Relaxed structures: R-3m Sr2NI(0001) on Fm-3m LiF(100)

6 cells of Sr2NI(0001) on 10 of LiF(100), with [2-1-10] along [010]; the film is strained by −0.9% and −4.7% in the plane and +1.6% along its normal. The learned potential PET-MAD placed the film on the substrate, for up to three pairs of terminations. DFT then relaxed up to 6 Å on each side of the interface, with the rest of the substrate held and the rest of the film rigid, and the same atoms of each slab alone.

The interface (90 F, 18 I, 90 Li, 18 N and 36 Sr atoms), relaxed in r2SCAN+rVV10:
252
Lattice="-5.6093 5.6093 0 -8.4139 -5.6093 0 0 0 56" pbc="T T F"
F -9.812 -4.207 6.84
F -7.007 -4.207 6.84
F -12.616 -1.403 6.84
F -9.812 -1.403 6.84
F -7.007 -1.403 6.84
F -4.202 -1.403 6.84
F -9.812 1.402 6.84
F -7.007 1.402 6.84
F -4.202 1.402 6.84
F -7.007 4.207 6.84
Li -8.412 -2.807 6.923
Li -5.608 -2.807 6.923
Li -11.217 -0.002 6.923
Li -8.412 -0.002 6.923
Li -5.608 -0.002 6.923
Li -2.803 -0.002 6.923
Li -8.412 2.803 6.923
Li -5.608 2.803 6.923
Li -2.803 2.803 6.923
Li -5.608 5.607 6.923
Li -9.812 -4.205 8.856
Li -7.007 -4.205 8.856
F -11.216 -2.805 8.867
F -8.411 -2.805 8.867
F -5.607 -2.805 8.867
Li -12.617 -1.401 8.856
Li -9.812 -1.401 8.856
Li -7.007 -1.401 8.856
Li -4.203 -1.401 8.856
F -14.021 -0.001 8.867
F -11.216 -0.001 8.867
F -8.411 0 8.867
F -5.607 -0.001 8.867
F -2.802 -0.001 8.867
Li -9.812 1.404 8.856
Li -7.007 1.404 8.856
Li -4.203 1.404 8.856
F -8.411 2.804 8.867
F -5.607 2.804 8.867
Li -7.007 4.209 8.856
F -7.012 -4.207 10.856
Li -8.414 -2.805 10.856
Li -5.609 -2.805 10.856
F -9.816 -1.402 10.856
F -7.012 -1.402 10.856
F -4.207 -1.402 10.856
Li -11.219 0 10.856
Li -8.414 0 10.856
Li -5.609 0 10.856
Li -2.805 0 10.856
Li 0 0 10.856
F -9.816 1.402 10.856
F -7.012 1.402 10.856
F -4.207 1.402 10.856
F -1.402 1.402 10.856
Li -8.414 2.805 10.856
Li -5.609 2.805 10.856
Li -2.805 2.805 10.856
F -7.012 4.207 10.856
F -4.207 4.207 10.856
Li -7.012 -4.207 12.839
F -8.414 -2.805 12.839
F -5.609 -2.805 12.839
Li -9.816 -1.402 12.839
Li -7.012 -1.402 12.839
Li -4.207 -1.402 12.839
F -11.219 0 12.839
F -8.414 0 12.839
F -5.609 0 12.839
F -2.805 0 12.839
F 0 0 12.839
Li -9.816 1.402 12.839
Li -7.012 1.402 12.839
Li -4.207 1.402 12.839
Li -1.402 1.402 12.839
F -8.414 2.805 12.839
F -5.609 2.805 12.839
F -2.805 2.805 12.839
Li -7.012 4.207 12.839
Li -4.207 4.207 12.839
F -7.012 -4.207 14.822
Li -8.414 -2.805 14.822
Li -5.609 -2.805 14.822
F -9.816 -1.402 14.822
F -7.012 -1.402 14.822
F -4.207 -1.402 14.822
Li -11.219 0 14.822
Li -8.414 0 14.822
Li -5.609 0 14.822
Li -2.805 0 14.822
Li 0 0 14.822
F -9.816 1.402 14.822
F -7.012 1.402 14.822
F -4.207 1.402 14.822
F -1.402 1.402 14.822
Li -8.414 2.805 14.822
Li -5.609 2.805 14.822
Li -2.805 2.805 14.822
F -7.012 4.207 14.822
F -4.207 4.207 14.822
Li -7.012 -4.207 16.806
F -8.414 -2.805 16.806
F -5.609 -2.805 16.806
Li -9.816 -1.402 16.806
Li -7.012 -1.402 16.806
Li -4.207 -1.402 16.806
F -11.219 0 16.806
F -8.414 0 16.806
F -5.609 0 16.806
F -2.805 0 16.806
F 0 0 16.806
Li -9.816 1.402 16.806
Li -7.012 1.402 16.806
Li -4.207 1.402 16.806
Li -1.402 1.402 16.806
F -8.414 2.805 16.806
F -5.609 2.805 16.806
F -2.805 2.805 16.806
Li -7.012 4.207 16.806
Li -4.207 4.207 16.806
F -7.012 -4.207 18.794
Li -8.416 -2.805 18.797
Li -5.611 -2.803 18.797
F -9.816 -1.402 18.794
F -7.012 -1.403 18.794
F -4.207 -1.401 18.795
Li -11.218 0 18.797
Li -8.414 0 18.798
Li -5.61 0 18.799
Li -2.805 0 18.798
Li -0.002 0 18.797
F -9.815 1.403 18.794
F -7.011 1.401 18.794
F -4.207 1.402 18.797
F -1.403 1.403 18.793
Li -8.413 2.804 18.797
Li -5.611 2.804 18.798
Li -2.805 2.804 18.798
F -7.011 4.207 18.793
F -4.207 4.206 18.795
Li -7.011 -4.207 20.794
F -11.215 -2.806 20.785
F -8.419 -2.803 20.78
F -5.611 -2.804 20.778
Li -9.82 -1.402 20.799
Li -7.01 -1.403 20.799
Li -4.209 -1.402 20.797
F -11.215 0 20.778
F -8.412 -0.002 20.781
F -5.612 0.001 20.785
F -2.8 0 20.783
F -0.008 0.002 20.777
Li -9.818 1.403 20.795
Li -7.009 1.4 20.799
Li -4.208 1.402 20.802
Li -1.406 1.404 20.798
F -8.407 2.803 20.777
F -5.614 2.805 20.784
Li -7.012 4.207 20.797
Li -4.207 4.207 20.795
Li -8.414 -2.805 22.729
Li -14.019 0 22.727
Li -8.414 -0.001 22.733
Li -2.813 0.002 22.743
Li -8.417 2.802 22.725
Li -5.603 2.802 22.749
F -7.022 -4.204 22.767
Li -5.609 -2.806 22.752
F -12.627 -1.39 22.758
F -9.814 -1.402 22.808
F -7.017 -1.404 22.799
F -4.199 -1.413 22.763
Li -11.22 0.003 22.751
Li -5.607 -0.003 22.762
F -9.808 1.401 22.773
F -7.015 1.405 22.812
F -4.207 1.401 22.777
F -1.401 1.401 22.817
Li -2.81 2.808 22.758
F -7.012 4.208 22.821
I -5.016 -0.479 25.992
I -11.291 1.33 26.009
I -3.836 3.185 26.009
Sr -6.407 -2.145 28.425
Sr -2.781 -1.158 28.436
Sr -12.938 -0.264 28.404
Sr -5.478 1.62 28.422
Sr -10.221 -3.036 28.48
Sr -9.271 0.689 28.481
N -6.164 3.821 29.737
N -8.015 -3.676 29.761
N -4.248 -2.74 29.79
N -10.794 -0.875 29.807
N -7.08 0.069 29.786
N -3.321 0.999 29.79
Sr -8.61 -1.499 31.119
Sr -4.9 -0.55 31.123
Sr -1.139 0.368 31.094
Sr -11.439 1.314 31.123
Sr -7.682 2.256 31.103
Sr -3.967 3.19 31.12
I -10.218 -3.082 33.68
I -6.479 -2.147 33.68
I -2.739 -1.212 33.68
I -13.023 -0.277 33.68
I -9.283 0.658 33.68
I -5.544 1.593 33.68
Sr -8.04 -3.708 36.256
Sr -4.3 -2.773 36.256
Sr -10.845 -0.904 36.256
Sr -7.105 0.031 36.256
Sr -3.365 0.966 36.256
Sr -6.17 3.771 36.256
N -8.66 -1.522 37.597
N -4.92 -0.587 37.597
N -1.181 0.348 37.597
N -11.464 1.283 37.597
N -7.725 2.218 37.597
N -3.985 3.153 37.597
Sr -10.214 -3.079 38.938
Sr -6.475 -2.144 38.938
Sr -2.735 -1.209 38.938
Sr -13.019 -0.274 38.938
Sr -9.279 0.661 38.938
Sr -5.54 1.596 38.938
I -8.037 -3.705 41.514
I -4.297 -2.77 41.514
I -10.841 -0.9 41.514
I -7.102 0.035 41.514
I -3.362 0.97 41.514
I -6.167 3.774 41.514
Sr -8.702 -1.549 44.078
Sr -4.938 -0.622 44.058
Sr -1.223 0.321 44.078
Sr -11.482 1.248 44.058
Sr -7.767 2.191 44.078
Sr -4.003 3.118 44.058
N -10.229 -3.115 45.421
N -6.529 -2.169 45.376
N -2.75 -1.245 45.421
N -13.073 -0.299 45.376
N -9.294 0.625 45.421
N -5.594 1.571 45.376
Sr -8.023 -3.744 46.72
Sr -7.089 -0.004 46.72
Sr -6.154 3.736 46.72
Sr -4.378 -2.782 46.774
Sr -10.922 -0.912 46.774
Sr -3.443 0.958 46.774
I -5.011 -0.652 49.178
I -11.556 1.218 49.178
I -4.077 3.088 49.178

The strained slab of R-3m Sr2NI(0001) alone (18 I, 18 N and 36 Sr atoms), relaxed in r2SCAN+rVV10:
72
Lattice="-5.6093 5.6093 0 -8.4139 -5.6093 0 0 0 38.4" pbc="T T F"
I -4.828 -0.521 7.601
I -11.372 1.349 7.601
I -3.893 3.219 7.601
Sr -6.394 -2.131 10.014
Sr -12.938 -0.261 10.014
Sr -5.459 1.608 10.014
Sr -10.225 -3.038 10.069
Sr -2.746 -1.168 10.069
Sr -9.29 0.702 10.069
N -8.018 -3.666 11.364
N -4.247 -2.739 11.405
N -10.791 -0.869 11.405
N -7.083 0.073 11.364
N -3.312 1.001 11.405
N -6.148 3.813 11.364
Sr -8.609 -1.494 12.705
Sr -4.894 -0.55 12.725
Sr -1.13 0.375 12.705
Sr -11.438 1.319 12.725
Sr -7.674 2.245 12.705
Sr -3.959 3.189 12.725
I -10.21 -3.078 15.283
I -6.47 -2.143 15.283
I -2.731 -1.208 15.283
I -13.014 -0.273 15.283
I -9.275 0.662 15.283
I -5.535 1.596 15.283
Sr -8.031 -3.704 17.858
Sr -4.292 -2.769 17.858
Sr -10.836 -0.9 17.858
Sr -7.097 0.035 17.858
Sr -3.357 0.97 17.858
Sr -6.162 3.775 17.858
N -8.651 -1.518 19.199
N -4.912 -0.583 19.199
N -1.172 0.352 19.199
N -11.456 1.286 19.199
N -7.716 2.221 19.199
N -3.977 3.156 19.199
Sr -10.206 -3.075 20.54
Sr -6.466 -2.14 20.54
Sr -2.727 -1.205 20.54
Sr -13.011 -0.27 20.54
Sr -9.271 0.664 20.54
Sr -5.531 1.599 20.54
I -8.028 -3.701 23.116
I -4.289 -2.766 23.116
I -10.833 -0.897 23.116
I -7.094 0.038 23.116
I -3.354 0.973 23.116
I -6.159 3.778 23.116
Sr -8.693 -1.545 25.68
Sr -4.93 -0.618 25.66
Sr -1.214 0.325 25.68
Sr -11.474 1.252 25.66
Sr -7.758 2.195 25.68
Sr -3.995 3.122 25.66
N -10.22 -3.111 27.023
N -6.52 -2.165 26.978
N -2.741 -1.241 27.023
N -13.065 -0.295 26.978
N -9.286 0.629 27.023
N -5.585 1.574 26.978
Sr -8.015 -3.74 28.323
Sr -7.08 0 28.323
Sr -6.145 3.739 28.323
Sr -4.37 -2.778 28.377
Sr -10.914 -0.908 28.377
Sr -3.435 0.962 28.377
I -5.003 -0.648 30.78
I -11.547 1.222 30.78
I -4.068 3.092 30.78
